Relaxed structures: R-3m BaTiF6(11-20) on Ibam Ba2ZnAs2(010)

3 cells of BaTiF6(11-20) on 2 of Ba2ZnAs2(010), with [0001] along [100]; the film is strained by +2.9% and −4.1% in the plane and +0.2% along its normal. The learned potential PET-MAD placed the film on the substrate, for up to three pairs of terminations. DFT then relaxed up to 6 Å on each side of the interface, with the rest of the substrate held and the rest of the film rigid, and the same atoms of each slab alone.

The interface (32 As, 47 Ba, 90 F, 15 Ti and 16 Zn atoms), relaxed in r2SCAN+rVV10:
200
Lattice="0 6.8807 0 -13.0859 0 0 0 0 57.6" pbc="T T F"
Ba -9.814 1.462 6.898
Ba -3.271 1.462 6.898
Ba -6.545 5.43 6.896
Ba -0.002 5.43 6.896
As -6.543 2.061 7.347
As 0 2.061 7.347
As -9.819 4.833 7.346
As -3.276 4.833 7.346
Zn -11.447 3.448 8.792
Zn -8.178 3.45 8.793
Zn -4.904 3.448 8.792
Zn -1.635 3.45 8.793
As -9.814 2.05 10.178
As -3.271 2.05 10.178
As -6.543 4.838 10.179
As 0 4.838 10.179
Ba -6.543 1.338 10.635
Ba 0 1.338 10.635
Ba -9.816 5.554 10.637
Ba -3.273 5.554 10.637
Ba -9.814 2.097 13.581
Ba -3.271 2.097 13.581
Ba -6.543 4.784 13.581
Ba 0 4.784 13.581
As -6.543 1.385 14.004
As 0 1.385 14.004
As -9.814 5.495 14.004
As -3.271 5.495 14.004
Zn -11.45 0 15.45
Zn -8.179 0 15.45
Zn -4.907 0 15.45
Zn -1.636 0 15.45
As -9.814 1.385 16.895
As -3.271 1.385 16.895
As -6.543 5.495 16.895
As 0 5.495 16.895
Ba -6.543 2.097 17.319
Ba 0 2.097 17.319
Ba -9.814 4.784 17.319
Ba -3.271 4.784 17.319
Ba -9.814 1.343 20.299
Ba -3.271 1.343 20.299
Ba -6.543 5.537 20.299
Ba 0 5.537 20.299
As -6.543 2.055 20.723
As 0 2.055 20.723
As -9.814 4.826 20.723
As -3.271 4.826 20.723
Zn -11.45 3.44 22.168
Zn -8.179 3.44 22.168
Zn -4.907 3.44 22.168
Zn -1.636 3.44 22.168
As -9.814 2.055 23.614
As -3.271 2.055 23.614
As -6.543 4.826 23.614
As 0 4.826 23.614
Ba -6.543 1.343 24.037
Ba 0 1.343 24.037
Ba -9.814 5.537 24.037
Ba -3.271 5.537 24.037
Ba -3.235 2.127 27.003
Ba -13.005 4.698 27.003
Ba -9.748 2.104 27.087
Ba -6.503 4.775 27.074
As -13.001 1.342 27.405
As -6.507 1.392 27.44
As -9.727 5.484 27.445
As -3.231 5.485 27.413
Zn -1.55 6.863 28.764
Zn -4.862 0.023 28.861
Zn -11.381 6.85 28.86
Zn -8.118 6.877 28.94
As -13.027 5.378 30.146
As -3.175 1.401 30.165
As -9.791 1.353 30.358
As -6.436 5.538 30.359
Ba -3.137 4.953 30.817
Ba -6.468 2.059 30.865
Ba -9.786 4.864 30.906
Ba -0.011 1.693 31.09
F -1.446 5.869 33.013
F -5.374 1.3 33.212
F -2.134 1.756 33.225
F -9.787 3.518 33.236
F -6.787 3.548 33.215
F -11.052 5.856 33.209
F -12.972 1.052 33.927
Ti -1.624 0.322 34.349
F -4.466 3.665 34.326
F -8.847 5.767 34.434
F -12.008 3.658 34.522
F -7.522 1.385 34.597
Ti -5.974 2.5 34.555
Ti -10.442 4.717 34.572
F -3.276 6.29 34.563
Ba -10.3 1.263 34.678
Ba -6.082 5.946 34.679
Ba -1.739 3.82 34.893
F -0.757 6.117 35.616
F -5.117 1.428 35.817
F -2.111 1.412 35.793
F -9.624 3.625 35.843
F -6.696 3.611 35.869
F -11.112 5.86 35.881
F -11.9 1.415 36.913
F -9.018 1.314 37.005
F -3.223 3.597 36.976
F -0.287 3.692 37.035
F -4.683 5.871 36.99
F -7.519 5.955 36.959
F -2.357 5.837 38.138
F -6.704 1.286 38.206
F -11.063 3.595 38.238
Ti -8.224 0.2 38.303
Ba -3.835 1.323 38.301
F -1.008 1.403 38.3
Ti -12.579 2.507 38.302
Ba -8.219 3.64 38.301
F -5.401 3.666 38.331
Ti -3.902 4.771 38.312
Ba -12.568 5.961 38.306
F -9.737 5.979 38.297
F -8.947 1.323 39.602
F -11.827 1.402 39.6
F -0.223 3.617 39.602
F -3.103 3.696 39.6
F -4.585 5.91 39.602
F -7.465 5.99 39.6
F -2.407 1.32 40.663
F -5.293 1.399 40.662
F -6.769 3.614 40.663
F -9.655 3.693 40.662
F -11.131 5.907 40.663
F -0.931 5.987 40.662
Ti -1.666 0.215 41.973
F -0.182 1.342 41.97
Ba -10.387 1.361 41.972
F -7.511 1.378 41.978
Ti -6.028 2.508 41.973
F -4.544 3.635 41.97
F -11.873 3.672 41.978
Ba -1.663 3.655 41.972
Ti -10.39 4.802 41.973
F -8.906 5.929 41.97
Ba -6.025 5.948 41.972
F -3.149 5.965 41.978
F -2.404 1.323 43.283
F -5.284 1.402 43.282
F -6.766 3.617 43.283
F -9.646 3.696 43.282
F -11.128 5.91 43.283
F -0.922 5.99 43.282
F -8.95 1.32 44.345
F -11.836 1.399 44.343
F -0.226 3.614 44.345
F -3.112 3.693 44.343
F -4.588 5.907 44.345
F -7.474 5.987 44.343
Ti -8.209 0.215 45.655
F -6.725 1.342 45.651
Ba -3.844 1.361 45.654
F -0.968 1.378 45.659
Ti -12.571 2.508 45.655
F -11.087 3.635 45.651
Ba -8.206 3.655 45.654
F -5.33 3.672 45.659
Ti -3.847 4.802 45.655
Ba -12.568 5.948 45.654
F -2.363 5.929 45.651
F -9.692 5.965 45.659
F -8.977 1.318 46.94
F -11.798 1.409 46.94
F -0.253 3.611 46.94
F -3.074 3.703 46.94
F -4.615 5.905 46.94
F -7.436 5.996 46.94
F -2.393 1.295 48.086
F -5.306 1.421 48.087
F -6.755 3.588 48.086
F -9.668 3.715 48.087
F -11.117 5.882 48.086
F -0.944 6.008 48.087
Ba -10.388 1.358 49.235
Ba -1.664 3.652 49.235
Ba -6.026 5.945 49.235
F -0.098 1.255 49.436
F -7.602 1.464 49.441
F -4.46 3.549 49.436
F -11.964 3.757 49.441
F -8.822 5.842 49.436
F -3.241 6.051 49.441
Ti -1.668 0.213 49.472
Ti -6.03 2.506 49.472
Ti -10.392 4.8 49.472
F -5.394 1.273 50.671
F -2.301 1.449 50.671
F -9.756 3.567 50.671
F -6.663 3.743 50.671
F -1.032 5.861 50.671
F -11.025 6.036 50.671

The strained slab of R-3m BaTiF6(11-20) alone (15 Ba, 90 F and 15 Ti atoms), relaxed in r2SCAN+rVV10:
120
Lattice="0 6.8807 0 -13.0859 0 0 0 0 30.72" pbc="T T F"
F -5.398 1.258 6.665
F -2.313 1.447 6.674
F -9.759 3.552 6.666
F -6.674 3.742 6.674
F -1.035 5.845 6.665
F -11.036 6.035 6.675
Ti -1.665 0.206 7.857
F -0.093 1.248 7.895
F -7.601 1.462 7.915
Ti -6.027 2.5 7.857
F -4.454 3.54 7.895
F -11.961 3.755 7.916
Ti -10.388 4.795 7.858
F -8.816 5.835 7.895
F -3.238 6.047 7.915
Ba -10.39 1.354 8.133
Ba -1.666 3.647 8.133
Ba -6.028 5.94 8.133
F -5.298 1.416 9.242
F -9.658 3.711 9.243
F -0.935 6.004 9.242
F -2.378 1.29 9.252
F -6.739 3.583 9.252
F -11.101 5.878 9.252
F -8.976 1.316 10.418
F -11.82 1.392 10.41
F -0.252 3.609 10.418
F -3.096 3.685 10.41
F -4.614 5.903 10.418
F -7.458 5.979 10.41
Ba -3.847 1.354 11.627
Ba -8.208 3.647 11.628
Ba -12.57 5.941 11.628
Ti -8.21 0.207 11.725
F -6.708 1.306 11.681
F -0.987 1.4 11.696
Ti -12.572 2.501 11.725
F -11.07 3.6 11.68
F -5.349 3.693 11.696
Ti -3.848 4.794 11.725
F -2.346 5.894 11.681
F -9.711 5.987 11.696
F -8.946 1.316 13.012
F -11.826 1.395 13.01
F -0.222 3.61 13.012
F -3.103 3.689 13.01
F -4.584 5.903 13.012
F -7.465 5.983 13.01
F -2.407 1.313 14.073
F -5.292 1.392 14.072
F -6.769 3.607 14.073
F -9.654 3.686 14.072
F -11.131 5.9 14.073
F -0.93 5.98 14.072
Ti -1.666 0.208 15.383
F -0.182 1.335 15.38
Ba -10.387 1.354 15.382
F -7.511 1.371 15.388
Ti -6.028 2.502 15.383
F -4.544 3.628 15.38
Ba -1.663 3.648 15.382
F -11.873 3.665 15.388
Ti -10.39 4.795 15.383
F -8.906 5.922 15.38
Ba -6.025 5.941 15.382
F -3.149 5.958 15.388
F -2.403 1.316 16.693
F -5.283 1.395 16.691
F -6.765 3.61 16.693
F -9.645 3.689 16.691
F -11.127 5.903 16.693
F -0.921 5.983 16.691
F -8.95 1.313 17.754
F -11.835 1.392 17.753
F -0.226 3.607 17.754
F -3.111 3.686 17.753
F -4.588 5.9 17.754
F -7.473 5.98 17.753
Ti -8.209 0.208 19.064
F -6.725 1.335 19.061
Ba -3.844 1.354 19.063
F -0.968 1.371 19.069
Ti -12.571 2.502 19.064
F -11.087 3.628 19.061
Ba -8.206 3.648 19.063
F -5.33 3.665 19.069
Ti -3.847 4.795 19.064
Ba -12.568 5.941 19.063
F -2.363 5.922 19.061
F -9.692 5.958 19.069
F -11.798 1.402 20.349
F -3.074 3.696 20.349
F -7.436 5.989 20.349
F -8.977 1.311 20.35
F -0.253 3.604 20.35
F -4.615 5.898 20.35
F -2.393 1.288 21.496
F -5.306 1.415 21.496
F -6.755 3.582 21.496
F -9.668 3.708 21.496
F -11.116 5.875 21.496
F -0.944 6.002 21.496
Ba -10.388 1.351 22.645
Ba -1.664 3.645 22.645
Ba -6.026 5.938 22.645
F -0.098 1.248 22.846
F -4.46 3.542 22.846
F -8.821 5.835 22.846
Ti -1.668 0.206 22.882
F -7.602 1.457 22.851
Ti -6.03 2.499 22.882
F -11.964 3.75 22.851
Ti -10.392 4.793 22.882
F -3.24 6.044 22.851
F -5.394 1.266 24.081
F -2.301 1.442 24.081
F -9.756 3.56 24.081
F -6.663 3.736 24.081
F -1.032 5.854 24.081
F -11.024 6.029 24.081
